Relaxed point defects in AgAu2O15Sc6Ga3 (Cmc21)

Each is one defect in a periodic cell, named by the atoms that it adds and removes. Nearby atoms may have rearranged, and its site needn't be the most stable one. Unless it was free, the lattice is the bulk crystal's, which may come from another functional.

One O vacancy (Ag6Au12Ga18O89Sc36, charge +2), loosely relaxed in r2SCAN:
161
Lattice="-9.7895 0 0 -4.8947 -8.4784 0 0 0 23.925" pbc="T T T"
Au -11.486 -8.474 0.112
Ag -14.617 -8.371 0.079
Au -13.03 -5.728 0.073
O -6.494 -5.672 1.989
O -8.219 -2.88 2.02
O -11.366 -2.844 2.022
O -3.31 -0.038 2.031
O -9.77 -5.571 2.065
O -4.882 -2.75 2.072
O -14.564 -8.373 2.24
O -11.485 -8.445 2.211
O -13.086 -5.773 2.154
Sc -8.165 -6.6 2.927
Sc -11.268 -6.495 2.941
Sc -6.496 -3.752 2.911
Sc -3.259 -3.746 2.911
Sc -1.615 -0.939 2.93
Sc -8.169 -1.117 2.961
Sc -5.038 -6.511 3.09
Sc -9.792 -3.779 3.237
Sc -4.88 -0.958 3.22
O -6.634 -7.546 4.024
O -9.725 -7.447 4.02
O -8.052 -4.754 4.032
O -11.492 -4.701 4.013
O -4.922 -4.619 4.021
O -6.58 -1.996 4.024
O -9.827 -1.857 4.018
O -3.163 -1.924 4.02
O -4.758 -6.678 5.6
O -11.56 -6.679 5.702
O -4.905 -0.943 5.723
O -8.159 -0.785 5.694
O -9.798 -3.776 5.754
Ga -4.881 -4.74 5.949
Ga -3.253 -1.884 5.949
Ga -9.829 -7.535 5.971
Ga -6.501 -7.533 5.952
Ga -11.439 -4.748 5.966
Ga -8.147 -4.716 5.956
Ga -9.765 -1.865 5.967
Ga -6.552 -1.857 5.974
O -8.165 -6.615 6.144
O -3.264 -3.775 6.089
O -1.614 -0.938 6.084
O -6.504 -3.759 6.159
Ga -13.067 -7.533 6.335
O -9.915 -7.573 7.884
O -6.384 -7.463 7.881
O -4.873 -4.896 7.878
O -11.362 -4.804 7.879
O -8.237 -4.661 7.879
O -9.672 -1.908 7.88
O -6.581 -1.753 7.884
O -3.329 -1.829 7.874
O -13.061 -7.526 8.123
Sc -6.516 -3.769 8.738
Sc -8.168 -6.586 8.753
Sc -3.277 -3.773 8.786
Sc -1.608 -0.928 8.795
Sc -9.776 -3.792 9.009
Sc -4.89 -0.957 9.012
Sc -11.383 -6.579 9.116
Sc -8.161 -0.97 9.126
Sc -4.931 -6.586 9.193
O -8.118 -8.434 9.849
O -4.918 -2.888 9.777
O -1.663 -2.814 9.842
O -9.721 -5.677 9.887
O -6.613 -5.599 9.891
O -8.102 -2.881 9.934
O -0.066 -0.068 9.928
O -3.238 -5.562 9.97
O -6.498 -0.017 10.016
Au -8.161 -8.448 11.915
Au -6.541 -5.609 11.941
Ag -4.924 -2.927 11.916
Au -1.623 -2.807 11.912
Au -11.375 -8.465 12.042
Ag -9.711 -5.715 11.986
Au -3.28 -5.599 12.004
Au -8.156 -2.842 11.978
Ag -0.08 -0.114 12.015
O -11.369 -8.442 14.048
O -8.209 -8.447 13.955
O -6.478 -5.624 13.973
O -3.32 -5.636 14.019
O -4.906 -2.895 14.028
O -11.366 -2.804 13.951
O -8.21 -2.8 13.998
O -9.787 -5.722 14.062
O -9.785 -0.065 14.08
Sc -6.521 -7.545 14.914
Sc -11.41 -4.719 14.917
Sc -8.17 -4.722 14.922
Sc -6.512 -1.899 14.936
Sc -3.28 -1.895 14.875
Sc -13.071 -7.547 14.982
Sc -9.79 -7.522 15.213
Sc -4.897 -4.694 15.19
Sc -9.794 -1.871 15.198
O -4.919 -6.664 16.015
O -8.058 -6.554 16.016
O -11.499 -6.538 16.022
O -9.793 -3.851 16.012
O -6.619 -3.736 16.016
O -3.168 -3.714 16.008
O -4.874 -1.035 16.011
O -8.07 -0.924 16.02
O -1.741 -0.911 16.007
O -9.79 -7.53 17.722
O -4.89 -4.702 17.732
O -9.79 -1.872 17.729
O -13.057 -7.538 18.04
Ga -11.427 -6.598 17.972
Ga -8.15 -6.598 17.956
Ga -4.89 -6.587 17.966
Ga -9.792 -3.761 17.951
Ga -6.528 -3.766 17.957
Ga -3.255 -3.768 17.951
Ga -8.155 -0.94 17.972
Ga -4.895 -0.938 17.955
Ga -1.638 -0.941 17.95
O -6.515 -7.536 18.113
O -11.414 -4.715 18.117
O -8.163 -4.711 18.122
O -6.522 -1.883 18.094
O -3.268 -1.885 18.143
O -11.376 -6.664 19.927
O -8.235 -6.658 19.902
O -4.866 -6.497 19.921
O -6.447 -3.806 19.906
O -3.338 -3.833 19.908
O -9.797 -3.645 19.9
O -8.221 -0.963 19.926
O -1.548 -0.988 19.906
O -4.915 -0.82 19.911
Sc -8.179 -4.714 20.744
Sc -6.511 -7.547 20.786
Sc -11.412 -4.713 20.787
Sc -6.512 -1.884 20.811
Sc -3.28 -1.888 20.758
Sc -13.071 -7.541 20.879
Sc -9.793 -7.52 21.07
Sc -4.893 -4.687 21.055
Sc -9.797 -1.86 21.06
O -9.785 -5.577 21.831
O -4.886 -2.753 21.846
O -4.909 -8.417 21.903
O -6.591 -5.678 21.878
O -8.106 -2.857 21.898
O -1.696 -2.853 21.899
O -3.206 -0.033 21.904
O -13 -5.662 21.972
O -6.57 -0.029 22
Au -6.535 -5.682 23.876
Ag -9.772 -5.521 23.894
Au -8.155 -2.847 23.903
Au -1.644 -2.846 23.912
Ag -4.863 -2.692 23.909
Au -3.249 -0.036 23.917

One O vacancy (Ag6Au12Ga18O89Sc36, charge +1, atomic moments summing to 0.5 μB), loosely relaxed in r2SCAN:
161
Lattice="-9.7895 0 0 -4.8947 -8.4784 0 0 0 23.925" pbc="T T T"
Au -8.159 -2.833 0.002
Ag -14.618 -8.376 0.065
Au -13.029 -5.704 0.06
Au -6.566 -0.003 0.101
O -6.463 -5.688 2.002
O -11.373 -2.843 2.002
O -8.216 -2.825 2.039
O -3.311 -0.038 2.011
O -13.078 -5.742 2.119
O -9.81 -5.598 2.089
O -4.882 -2.755 2.059
O -11.452 -8.461 2.175
O -14.602 -8.398 2.193
Sc -8.166 -6.595 2.902
Sc -6.502 -3.754 2.892
Sc -3.263 -3.752 2.901
Sc -1.615 -0.936 2.912
Sc -11.342 -6.541 3.056
Sc -8.17 -1.019 3.072
Sc -4.961 -6.56 3.174
Sc -9.792 -3.779 3.193
Sc -4.88 -0.961 3.2
O -6.643 -7.568 4.032
O -9.7 -7.477 4.032
O -8.056 -4.752 4.029
O -11.507 -4.663 4.027
O -4.91 -4.603 4.03
O -6.55 -1.998 4.036
O -9.863 -1.858 4.029
O -3.167 -1.923 4.024
O -4.818 -6.646 5.649
O -11.493 -6.64 5.743
O -8.161 -0.851 5.734
O -9.788 -3.778 5.78
O -4.898 -0.947 5.761
Ga -4.885 -4.724 5.949
Ga -3.253 -1.884 5.946
Ga -9.805 -7.54 5.974
Ga -6.518 -7.539 5.952
Ga -11.43 -4.725 5.969
Ga -8.145 -4.714 5.951
Ga -9.779 -1.88 5.97
Ga -6.539 -1.87 5.976
O -3.264 -3.768 6.135
O -1.62 -0.942 6.127
Ga -13.056 -7.532 6.197
O -8.161 -6.605 6.168
O -6.509 -3.762 6.178
O -9.895 -7.584 7.898
O -6.402 -7.471 7.895
O -4.878 -4.877 7.89
O -11.356 -4.782 7.894
O -8.236 -4.66 7.894
O -9.687 -1.924 7.894
O -6.563 -1.765 7.897
O -3.331 -1.827 7.893
O -13.059 -7.526 8.026
Sc -6.514 -3.769 8.745
Sc -8.167 -6.587 8.755
Sc -3.276 -3.771 8.777
Sc -1.608 -0.93 8.787
Sc -9.777 -3.791 9.021
Sc -4.888 -0.959 9.023
Sc -11.389 -6.583 9.064
Sc -4.92 -6.593 9.145
Sc -8.162 -0.96 9.071
O -4.913 -2.889 9.795
O -8.114 -8.438 9.866
O -9.734 -5.687 9.888
O -6.599 -5.608 9.895
O -8.1 -2.863 9.938
O -1.667 -2.811 9.859
O -0.047 -0.06 9.914
O -3.235 -5.584 9.959
O -6.518 -0.005 10.006
Au -8.158 -8.449 11.921
Au -6.537 -5.614 11.939
Ag -4.921 -2.93 11.92
Au -1.626 -2.806 11.917
Au -11.387 -8.461 12.032
Ag -9.72 -5.722 11.98
Au -3.281 -5.61 11.993
Au -8.155 -2.837 11.976
Ag -0.065 -0.106 12.001
O -11.37 -8.441 14.044
O -8.211 -8.447 13.961
O -6.479 -5.622 13.974
O -3.321 -5.636 14.014
O -4.905 -2.894 14.029
O -11.366 -2.801 13.957
O -8.21 -2.801 14
O -9.786 -5.721 14.059
O -9.784 -0.064 14.074
Sc -6.52 -7.544 14.909
Sc -11.41 -4.72 14.911
Sc -8.17 -4.721 14.922
Sc -6.514 -1.898 14.933
Sc -3.28 -1.894 14.876
Sc -13.071 -7.546 14.982
Sc -9.79 -7.521 15.211
Sc -4.898 -4.694 15.189
Sc -9.793 -1.871 15.197
O -4.921 -6.663 16.012
O -8.059 -6.556 16.013
O -11.498 -6.536 16.019
O -9.795 -3.85 16.01
O -6.617 -3.736 16.013
O -3.169 -3.716 16.005
O -4.876 -1.034 16.01
O -8.071 -0.924 16.017
O -1.739 -0.909 16.004
O -9.79 -7.529 17.715
O -4.892 -4.702 17.726
O -9.79 -1.874 17.722
Ga -3.256 -3.768 17.95
Ga -1.637 -0.94 17.949
O -13.058 -7.538 18.019
Ga -11.427 -6.597 17.973
Ga -8.152 -6.595 17.958
Ga -4.891 -6.588 17.967
Ga -9.79 -3.762 17.953
Ga -6.529 -3.767 17.96
Ga -8.155 -0.941 17.974
Ga -4.897 -0.938 17.955
O -6.518 -7.535 18.103
O -11.414 -4.713 18.108
O -8.162 -4.711 18.101
O -6.523 -1.885 18.08
O -3.268 -1.884 18.132
O -11.376 -6.664 19.917
O -8.237 -6.65 19.901
O -4.868 -6.498 19.913
O -6.455 -3.807 19.905
O -3.34 -3.833 19.898
O -9.791 -3.651 19.899
O -8.222 -0.964 19.919
O -1.547 -0.987 19.897
O -4.918 -0.822 19.903
Sc -6.512 -7.545 20.792
Sc -11.415 -4.715 20.791
Sc -8.178 -4.714 20.781
Sc -6.516 -1.882 20.823
Sc -3.28 -1.887 20.755
Sc -13.069 -7.54 20.891
Sc -9.795 -7.522 21.072
Sc -4.894 -4.69 21.057
Sc -9.797 -1.862 21.062
O -9.792 -5.581 21.839
O -4.885 -2.754 21.837
O -4.91 -8.417 21.889
O -6.588 -5.68 21.883
O -8.109 -2.854 21.906
O -1.699 -2.852 21.882
O -3.207 -0.035 21.888
O -12.999 -5.662 21.95
O -6.572 -0.03 21.98
Au -6.524 -5.684 23.897
Ag -9.798 -5.541 23.92
Au -11.43 -2.843 23.9
Ag -4.869 -2.699 23.905
Au -3.252 -0.035 23.906

One Ag vacancy (Ag5Au12Ga18O90Sc36, charge -1), relaxed in r2SCAN:
161
Lattice="-9.7895 0 0 -4.8947 -8.4784 0 0 0 23.925" pbc="T T T"
Au -13.054 -5.665 0.007
Au -6.532 -5.656 0.007
Ag -9.781 -5.549 -0.002
Au -11.441 -2.866 0.003
Au -8.155 -2.866 0.005
Ag -4.885 -2.729 0.007
Au -6.511 -0.018 0.009
Au -3.292 -0.027 0.009
O -6.478 -5.67 2.036
O -3.307 -5.671 2.038
O -11.364 -2.863 2.037
O -8.213 -2.864 2.035
O -6.457 -0.023 2.04
O -3.33 -0.025 2.04
O -4.891 -8.403 2.105
O -9.785 -5.58 2.093
O -4.891 -2.751 2.101
Sc -11.406 -6.582 2.94
Sc -8.165 -6.583 2.941
Sc -8.2 -0.91 2.889
Sc -1.585 -0.91 2.892
Sc -6.51 -3.753 2.953
Sc -3.272 -3.753 2.958
Sc -4.891 -6.647 3.156
Sc -9.787 -3.778 3.225
Sc -4.892 -0.953 3.239
O -12.941 -7.571 4.045
O -6.635 -7.573 4.046
O -4.894 -4.623 4.043
O -6.627 -1.922 4.046
O -3.159 -1.919 4.048
O -9.788 -1.809 4.043
O -9.788 -7.441 4.054
O -11.512 -4.753 4.056
O -8.062 -4.751 4.055
O -4.894 -6.606 5.758
O -9.788 -3.778 5.763
O -4.894 -0.946 5.753
Ga -13.048 -7.534 5.975
Ga -9.788 -7.539 5.986
Ga -6.529 -7.534 5.976
Ga -11.423 -4.709 5.991
Ga -8.153 -4.709 5.99
Ga -4.893 -4.72 5.967
Ga -9.788 -1.889 5.973
Ga -6.532 -1.882 5.975
Ga -3.256 -1.882 5.978
O -6.52 -3.767 6.144
O -3.267 -3.767 6.14
O -8.164 -0.939 6.141
O -1.622 -0.939 6.143
O -11.414 -6.592 6.153
O -8.163 -6.591 6.15
O -9.786 -7.654 7.935
O -13.125 -7.484 7.93
O -6.45 -7.482 7.93
O -4.892 -4.826 7.924
O -11.344 -4.654 7.937
O -8.232 -4.656 7.938
O -9.786 -2.001 7.928
O -6.448 -1.828 7.927
O -3.338 -1.83 7.929
Sc -11.404 -6.59 8.815
Sc -8.167 -6.589 8.819
Sc -6.506 -3.762 8.81
Sc -3.275 -3.763 8.814
Sc -8.168 -0.936 8.813
Sc -1.612 -0.937 8.81
Sc -4.89 -6.612 9.092
Sc -9.784 -3.783 9.102
Sc -4.89 -0.96 9.099
O -11.478 -8.45 9.93
O -8.093 -8.449 9.929
O -9.79 -5.724 9.875
O -12.992 -5.622 9.928
O -6.58 -5.622 9.928
O -4.895 -2.898 9.873
O -8.093 -2.793 9.928
O -1.689 -2.795 9.927
O -9.789 -0.071 9.873
Au -11.429 -8.451 11.962
Au -8.145 -8.457 11.961
Ag -9.8 -5.768 11.961
Au -6.524 -5.63 11.959
Au -3.253 -5.636 11.959
Ag -4.903 -2.941 11.96
Au -8.148 -2.807 11.959
Au -1.632 -2.801 11.958
Ag -9.8 -0.111 11.962
O -11.373 -8.449 13.995
O -8.209 -8.45 13.995
O -9.794 -5.719 14.048
O -6.478 -5.628 13.993
O -3.316 -5.63 13.993
O -4.899 -2.893 14.048
O -11.368 -2.8 13.991
O -8.214 -2.801 13.992
O -9.795 -0.064 14.053
Sc -13.071 -7.547 14.927
Sc -6.518 -7.547 14.931
Sc -11.413 -4.722 14.915
Sc -8.175 -4.722 14.913
Sc -6.521 -1.894 14.915
Sc -3.277 -1.894 14.91
Sc -9.794 -7.521 15.193
Sc -4.9 -4.7 15.188
Sc -9.794 -1.871 15.193
O -4.897 -6.666 16
O -11.508 -6.554 16.004
O -8.077 -6.553 16.004
O -9.792 -3.847 16.002
O -6.619 -3.735 15.996
O -3.176 -3.733 15.995
O -4.896 -1.019 15.991
O -8.073 -0.91 16.001
O -1.723 -0.913 16.003
O -9.791 -7.53 17.715
O -4.896 -4.704 17.711
O -9.79 -1.874 17.718
Ga -6.532 -3.768 17.948
Ga -3.26 -3.767 17.947
Ga -4.897 -0.941 17.944
O -13.063 -7.539 18.034
O -6.519 -7.539 18.032
Ga -11.432 -6.597 17.963
Ga -8.15 -6.597 17.964
Ga -4.896 -6.592 17.966
Ga -9.791 -3.762 17.956
O -6.522 -1.886 18.042
O -3.27 -1.886 18.047
Ga -8.154 -0.94 17.964
Ga -1.638 -0.94 17.964
O -11.418 -4.711 18.064
O -8.163 -4.711 18.066
O -11.37 -6.648 19.895
O -8.212 -6.649 19.896
O -4.897 -6.492 19.902
O -6.459 -3.809 19.886
O -3.334 -3.812 19.885
O -9.791 -3.657 19.892
O -8.214 -0.99 19.9
O -1.578 -0.989 19.899
O -4.898 -0.846 19.883
Sc -11.41 -4.716 20.795
Sc -8.175 -4.715 20.795
Sc -6.518 -1.888 20.819
Sc -3.277 -1.888 20.814
Sc -13.104 -7.56 20.905
Sc -6.481 -7.561 20.907
Sc -9.793 -7.517 21.028
Sc -4.897 -4.694 21.044
Sc -9.793 -1.832 21.093
O -9.79 -5.59 21.83
O -4.895 -2.766 21.84
O -4.895 -8.422 21.858
O -13.001 -5.658 21.903
O -6.582 -5.66 21.904
O -8.103 -2.858 21.899
O -1.694 -2.858 21.896
O -6.563 -0.033 21.905
O -3.234 -0.034 21.905

One Sc vacancy (Ag6Au12Ga18O90Sc35, charge -3), loosely relaxed in r2SCAN:
161
Lattice="-9.7895 0 0 -4.8947 -8.4784 0 0 0 23.925" pbc="T T T"
Au -11.479 -8.475 0.002
Au -8.098 -8.473 0.004
Au -12.993 -5.651 0.014
Ag -9.795 -5.695 0.004
Au -6.586 -5.652 0.012
Ag -4.898 -2.857 0.006
Au -8.085 -2.816 -0.001
Ag -9.795 -0.029 0.018
O -11.482 -8.437 2.014
O -8.082 -8.433 2.016
O -12.982 -5.613 2.027
O -6.582 -5.616 2.025
O -8.07 -2.774 2.009
O -1.705 -2.776 2.007
O -9.784 -5.744 2.068
O -4.889 -2.905 2.073
O -9.784 -0.074 2.087
Sc -9.781 -3.779 2.806
Sc -4.886 -0.953 2.838
Sc -4.886 -6.609 2.886
Sc -11.395 -6.586 3.204
Sc -8.166 -6.585 3.204
Sc -6.498 -3.755 3.201
Sc -3.274 -3.754 3.202
Sc -8.163 -0.93 3.204
Sc -1.61 -0.929 3.204
O -9.783 -7.679 4.012
O -13.117 -7.478 4.008
O -6.448 -7.477 4.01
O -4.888 -4.822 4.009
O -11.311 -4.631 3.984
O -8.256 -4.631 3.983
O -9.784 -2.033 3.986
O -6.417 -1.809 4.009
O -3.359 -1.809 4.008
O -11.399 -6.572 5.68
O -8.172 -6.572 5.682
O -6.53 -3.762 5.68
O -3.251 -3.761 5.679
O -8.168 -0.956 5.679
O -1.615 -0.955 5.68
Ga -13.05 -7.531 6.014
Ga -9.785 -7.531 5.996
Ga -6.521 -7.53 6.016
Ga -11.42 -4.702 5.955
Ga -8.15 -4.702 5.956
Ga -4.89 -4.728 6.017
Ga -9.786 -1.893 5.959
Ga -6.533 -1.885 5.991
Ga -3.249 -1.884 5.991
O -4.891 -6.604 6.084
O -9.786 -3.776 6.182
O -4.891 -0.947 6.207
O -12.725 -7.706 7.821
O -6.832 -7.699 7.827
O -4.888 -4.388 7.831
O -9.782 -7.434 7.896
O -11.53 -4.753 7.862
O -8.039 -4.753 7.861
O -6.626 -1.938 7.894
O -3.151 -1.937 7.895
O -9.784 -1.78 7.861
Sc -4.887 -0.958 8.698
Sc -9.781 -3.781 8.754
Sc -11.468 -6.583 8.994
Sc -8.098 -6.584 8.995
Sc -6.47 -3.808 8.998
Sc -3.304 -3.808 8.998
Sc -8.197 -0.864 9
Sc -1.577 -0.863 9.002
O -9.784 -5.571 9.833
O -11.353 -2.851 9.916
O -8.214 -2.854 9.915
O -4.888 -2.729 9.896
O -9.781 -0.195 10.009
O -6.445 -0.032 9.96
O -3.332 -0.035 9.962
O -12.843 -5.531 10.083
O -6.729 -5.525 10.082
Ag -9.794 -5.636 11.924
Au -11.358 -2.819 11.941
Au -8.221 -2.835 11.939
Au -13.007 -5.602 12.043
Au -6.571 -5.591 12.041
Ag -4.903 -2.829 11.967
Ag -9.798 -0.022 12.014
Au -6.461 -0.001 11.972
Au -3.332 -0.017 11.976
O -11.369 -8.445 14.029
O -8.224 -8.449 14.031
O -11.364 -2.791 14.011
O -8.227 -2.796 14.01
O -9.796 -5.727 14.059
O -6.451 -5.622 14.084
O -3.351 -5.625 14.085
O -4.901 -2.908 14.081
O -9.797 -0.066 14.102
Sc -13.069 -7.547 14.914
Sc -6.526 -7.547 14.913
Sc -11.417 -4.719 14.878
Sc -8.177 -4.72 14.882
Sc -6.527 -1.897 14.881
Sc -3.278 -1.897 14.885
Sc -9.798 -7.523 15.186
Sc -4.902 -4.699 15.232
Sc -9.797 -1.878 15.19
O -4.902 -6.699 16.05
O -11.515 -6.55 16.032
O -8.075 -6.551 16.031
O -9.797 -3.864 16.022
O -6.645 -3.712 16.035
O -3.155 -3.714 16.035
O -4.902 -1.037 16.025
O -8.059 -0.911 16.031
O -1.741 -0.91 16.032
O -9.792 -7.535 17.74
O -4.898 -4.704 17.72
O -9.792 -1.882 17.731
Ga -11.428 -6.598 17.959
Ga -8.158 -6.598 17.96
Ga -4.898 -6.596 17.967
Ga -9.793 -3.77 17.951
Ga -6.539 -3.77 17.959
Ga -3.257 -3.77 17.958
Ga -8.155 -0.946 17.959
Ga -4.898 -0.943 17.952
Ga -1.641 -0.946 17.959
O -13.057 -7.543 18.115
O -6.527 -7.543 18.12
O -11.417 -4.716 18.126
O -8.168 -4.717 18.121
O -6.523 -1.888 18.139
O -3.272 -1.888 18.135
O -11.352 -6.659 19.907
O -8.24 -6.657 19.906
O -4.899 -6.486 19.907
O -6.453 -3.839 19.903
O -3.351 -3.837 19.902
O -9.794 -3.659 19.903
O -8.246 -1.001 19.905
O -1.556 -1.003 19.906
O -4.899 -0.831 19.904
Sc -13.073 -7.55 20.815
Sc -6.523 -7.551 20.809
Sc -11.416 -4.726 20.799
Sc -8.18 -4.725 20.805
Sc -6.519 -1.9 20.789
Sc -3.286 -1.899 20.794
Sc -9.798 -7.534 21.082
Sc -4.903 -4.706 21.09
Sc -9.798 -1.881 21.084
O -4.902 -8.418 21.848
O -9.797 -5.591 21.841
O -4.901 -2.764 21.839
O -12.998 -5.69 21.896
O -6.595 -5.694 21.895
O -8.101 -2.864 21.884
O -1.703 -2.868 21.883
O -6.593 -0.046 21.887
O -3.211 -0.042 21.889
Au -1.703 -2.817 23.921

One Ga vacancy (Ag6Au12Ga17O90Sc36, charge -3), loosely relaxed in r2SCAN:
161
Lattice="-9.7895 0 0 -4.8947 -8.4784 0 0 0 23.925" pbc="T T T"
Ag -4.899 -8.36 0.012
Au -6.535 -5.673 0.017
Ag -9.778 -5.54 0.009
Au -8.163 -2.856 0
Ag -4.887 -2.714 0.003
O -6.482 -5.672 2.032
O -3.319 -5.626 1.995
O -8.212 -2.854 2.008
O -11.367 -2.849 2.005
O -6.43 -0.047 1.983
O -3.331 -0.028 2.001
O -4.935 -8.421 2.068
O -9.778 -5.574 2.072
O -4.894 -2.739 2.068
Sc -11.448 -6.597 2.985
Sc -8.172 -6.583 2.973
Sc -3.279 -3.752 2.972
Sc -6.506 -3.747 2.968
Sc -8.174 -0.871 2.997
Sc -1.618 -0.924 2.967
Sc -9.785 -3.78 3.246
Sc -4.902 -0.949 3.259
Sc -4.865 -6.625 3.401
O -12.951 -7.566 3.87
O -6.674 -7.618 4.007
O -9.801 -7.453 4.021
O -11.511 -4.745 4.022
O -8.065 -4.742 4.034
O -4.885 -4.566 4.001
O -6.624 -1.913 4.024
O -3.177 -1.917 4.032
O -9.791 -1.802 4.023
O -5.02 -6.532 5.625
O -9.793 -3.773 5.74
O -4.893 -0.952 5.736
Ga -9.813 -7.529 5.987
Ga -6.499 -7.521 6.001
Ga -4.888 -4.756 5.995
Ga -11.431 -4.739 5.989
Ga -8.151 -4.707 5.997
Ga -9.769 -1.871 5.989
Ga -6.557 -1.866 5.992
Ga -3.261 -1.883 6.003
O -8.16 -6.594 6.103
O -6.512 -3.767 6.11
O -3.273 -3.766 6.099
O -1.632 -0.939 6.11
O -11.288 -6.521 6.3
O -8.165 -1.078 6.292
O -8.226 -4.66 7.946
O -9.706 -7.708 7.96
O -6.466 -7.49 7.959
O -4.892 -4.81 7.958
O -11.368 -4.571 7.969
O -9.871 -2.028 7.969
O -6.373 -1.869 7.964
O -3.327 -1.844 7.954
O -13.131 -7.472 8.084
Sc -11.417 -6.605 8.597
Sc -8.169 -0.905 8.605
Sc -8.167 -6.592 8.836
Sc -6.501 -3.764 8.831
Sc -3.278 -3.768 8.841
Sc -1.612 -0.937 8.832
Sc -4.84 -6.645 9.065
Sc -9.799 -3.783 9.104
Sc -4.891 -0.963 9.116
O -11.451 -8.466 9.927
O -9.805 -5.733 9.863
O -4.892 -2.905 9.928
O -8.097 -2.79 9.935
O -9.81 -0.101 9.892
O -8.086 -8.452 9.99
O -12.982 -5.586 9.967
O -6.586 -5.624 9.973
O -1.697 -2.795 10
Au -11.424 -8.454 11.932
Ag -9.836 -5.785 11.933
Au -8.146 -2.798 11.944
Ag -9.786 -0.131 11.948
Au -8.144 -8.454 11.992
Au -6.534 -5.624 11.975
Au -3.243 -5.617 11.966
Ag -4.909 -2.947 11.982
Au -1.639 -2.795 11.998
O -11.363 -8.442 14.003
O -8.221 -8.446 14.038
O -6.462 -5.618 14.028
O -3.327 -5.617 14.024
O -11.36 -2.788 14.044
O -8.222 -2.787 14.009
O -9.798 -5.726 14.053
O -4.896 -2.901 14.079
O -9.793 -0.074 14.06
Sc -13.064 -7.544 14.878
Sc -6.517 -7.543 14.897
Sc -11.415 -4.72 14.893
Sc -8.173 -4.716 14.876
Sc -6.523 -1.887 14.883
Sc -3.277 -1.891 14.907
Sc -9.797 -7.523 15.189
Sc -4.898 -4.699 15.204
Sc -9.79 -1.87 15.198
O -4.893 -6.69 16.015
O -11.523 -6.552 16.013
O -8.066 -6.543 16.012
O -9.786 -3.863 16.011
O -6.633 -3.72 16.013
O -3.166 -3.723 16.021
O -4.903 -1.032 16.014
O -8.058 -0.893 16.013
O -1.729 -0.895 16.021
O -9.79 -7.529 17.706
O -4.897 -4.704 17.704
O -9.79 -1.879 17.704
Ga -11.426 -6.594 17.947
Ga -8.155 -6.594 17.948
Ga -4.896 -6.591 17.946
Ga -9.789 -3.766 17.945
Ga -6.534 -3.769 17.948
Ga -8.154 -0.942 17.947
Ga -4.897 -0.938 17.945
Ga -3.259 -3.769 17.953
Ga -1.636 -0.941 17.953
O -13.058 -7.538 18.095
O -6.524 -7.536 18.088
O -11.416 -4.712 18.089
O -8.164 -4.712 18.096
O -6.523 -1.886 18.094
O -3.269 -1.885 18.094
O -8.236 -6.651 19.887
O -11.341 -6.648 19.883
O -4.901 -6.479 19.882
O -6.448 -3.828 19.885
O -3.344 -3.827 19.885
O -9.792 -3.654 19.886
O -8.242 -1.001 19.883
O -1.552 -0.996 19.887
O -4.896 -0.827 19.882
Sc -13.07 -7.542 20.788
Sc -6.517 -7.541 20.802
Sc -11.413 -4.719 20.797
Sc -8.172 -4.717 20.798
Sc -6.518 -1.893 20.79
Sc -3.279 -1.891 20.79
Sc -9.794 -7.524 21.075
Sc -4.899 -4.701 21.081
Sc -9.792 -1.872 21.08
O -4.892 -8.406 21.831
O -9.79 -5.582 21.829
O -4.895 -2.756 21.825
O -12.995 -5.69 21.867
O -6.59 -5.687 21.884
O -8.098 -2.86 21.872
O -1.697 -2.86 21.87
O -6.595 -0.035 21.859
O -3.205 -0.035 21.868
Au -3.276 -5.661 23.918
Au -11.425 -2.845 23.919
Au -6.514 -0.03 23.906
Au -3.276 -0.029 23.917
